Relaxed structures from a DFT study of the aqueous cleavage of the Ge-O bond of Ge(OH)3-OGeH3 (a cluster model of GeO2) by HF with H3O⁺; 3 further explicit waters, its parts already together

They can include metastable forms and fragments. Learned potentials proposed many of the starting structures.

The reactants' complex (1 F, 2 Ge, 16 H and 8 O atoms, charge +1, singlet), relaxed in B3LYP-D4 in a continuum of water:
27
pbc="F F F"
O 1.91 0.435 -1.397
Ge 1.778 -0.8 -0.15
O 0.46 -1.975 -0.451
O 3.267 -1.754 -0.095
O 1.368 -0.058 1.403
Ge 1.592 -0.738 3.109
F -2.446 0.244 1.417
O -2.054 -1.173 -0.472
O -0.525 1.701 1.163
O -2.235 0.468 -2.545
O -0.309 2.048 -1.404
H 1.125 1.039 -1.428
H 0.614 -2.536 -1.231
H 4.066 -1.202 -0.058
H 0.668 0.156 3.94
H 3.078 -0.568 3.442
H 1.149 -2.206 3.055
H -2.241 -0.552 0.395
H -1.029 1.572 -1.886
H -2.151 -0.591 -1.285
H -1.095 -1.481 -0.449
H 0.255 1.069 1.312
H -1.386 1.107 1.304
H -3.119 0.85 -2.675
H -1.996 0.078 -3.403
H -0.487 1.929 0.175
H -0.257 2.938 -1.787

The products' complex (1 F, 2 Ge, 16 H and 8 O atoms, charge +1, singlet), relaxed in B3LYP-D4 in a continuum of water:
27
pbc="F F F"
O -1.912 -2.111 -1.025
Ge -2.464 -0.899 0.154
O -1.473 -1.051 1.588
O -2.738 0.693 -0.526
O 0.592 0.642 1.381
Ge 1.333 1.375 2.904
F -4.068 -1.419 0.655
O 0.705 -2.882 -0.818
O 1.875 -0.672 -0.389
O 1.271 0.881 -2.43
O -0.451 2.106 -0.635
H -2.285 -1.989 -1.915
H 0.139 1.802 -1.364
H -1.906 1.238 -0.596
H 2.453 2.317 2.442
H 1.844 0.145 3.658
H 0.196 2.108 3.626
H -0.688 -0.433 1.566
H 1.402 -0.181 0.385
H 0.206 1.315 0.762
H -0.256 -2.67 -0.904
H 0.772 -3.499 -0.072
H 1.703 -0.115 -1.211
H 0.843 0.427 -3.175
H 2.004 1.385 -2.822
H -0.501 3.072 -0.703
H 1.405 -1.587 -0.533

An intermediate (1 F, 2 Ge, 16 H and 8 O atoms, charge +1, singlet), relaxed in B3LYP-D4 in a continuum of water:
27
pbc="F F F"
O -2.986 -0.762 -0.887
Ge -1.432 -0.354 -0.121
O -1.311 0.885 1.176
O -1.352 1.153 -1.464
O 0.107 -0.956 -0.789
Ge 0.529 -1.334 -2.544
F -1.549 -1.73 1.124
O 1.266 1.8 1.28
O 0.841 2.508 -1.349
O 1.936 -0.681 0.981
O 0.617 -1.937 2.772
H -3.396 -1.519 -0.438
H -1.484 0.477 2.041
H -2.114 1.756 -1.449
H -0.785 -1.721 -3.23
H 1.162 -0.064 -3.125
H 1.521 -2.495 -2.415
H -0.505 1.726 -1.428
H 1.522 2.359 2.031
H 1.284 -0.839 0.204
H 0.301 1.603 1.381
H 0.719 3.461 -1.482
H 1.121 2.406 -0.409
H 1.816 0.308 1.189
H 1.506 -1.201 1.76
H -0.225 -1.991 2.268
H 0.893 -2.855 2.923

An intermediate (1 F, 2 Ge, 16 H and 8 O atoms, charge +1, singlet), relaxed in B3LYP-D4 in a continuum of water:
27
pbc="F F F"
O -1.595 0.204 2.505
Ge -0.92 0.027 0.866
O -0.48 -1.603 0.211
O -0.562 1.454 -0.175
O 0.84 0.208 1.674
Ge 1.314 0.686 3.419
F -2.611 -0.158 0.098
O 1.2 0.668 -2.112
O -0.286 -1.426 -2.374
O 2.806 -0.034 0.017
O -2.689 -0.599 -2.584
H -2.564 0.164 2.489
H -2.801 0.233 -3.071
H -1.358 1.711 -0.669
H 0.628 2.028 3.672
H 0.814 -0.458 4.301
H 2.839 0.772 3.316
H 0.347 -1.929 0.604
H 1.4 1.296 -2.824
H -2.799 -0.367 -1.634
H 0.594 1.129 -1.478
H 0.329 -0.614 -2.427
H -0.322 -1.626 -1.376
H 3.1 -0.956 -0.051
H 2.388 0.173 -0.851
H -1.241 -1.085 -2.579
H 1.63 0.104 1.034

An intermediate (1 F, 2 Ge, 16 H and 8 O atoms, charge +1, singlet), relaxed in B3LYP-D4 in a continuum of water:
27
pbc="F F F"
O -3.236 -0.115 1.585
Ge -1.624 -0.377 0.824
O -0.819 0.823 1.997
O -0.409 -1.637 1.362
O -1.208 0.564 -0.671
Ge -1.963 0.285 -2.331
F -2.393 -1.724 -0.251
O 1.696 1.372 1.662
O 2.057 -1.115 1.105
O 2.392 -0.761 -1.505
O 1.109 1.48 -0.866
H -3.901 -0.665 1.141
H -1.347 1.632 2.072
H -0.613 -2.483 0.932
H -3.483 0.253 -2.143
H -1.489 1.524 -3.104
H -1.385 -1.012 -2.909
H 0.725 1.243 1.917
H 2.112 1.974 2.298
H 1.441 1.61 0.079
H 2.09 -0.146 1.413
H 1.054 -1.376 1.211
H 2.243 -1.087 0.117
H 3.299 -0.723 -1.853
H 1.908 -1.366 -2.093
H 0.113 1.127 -0.767
H 1.63 0.7 -1.223
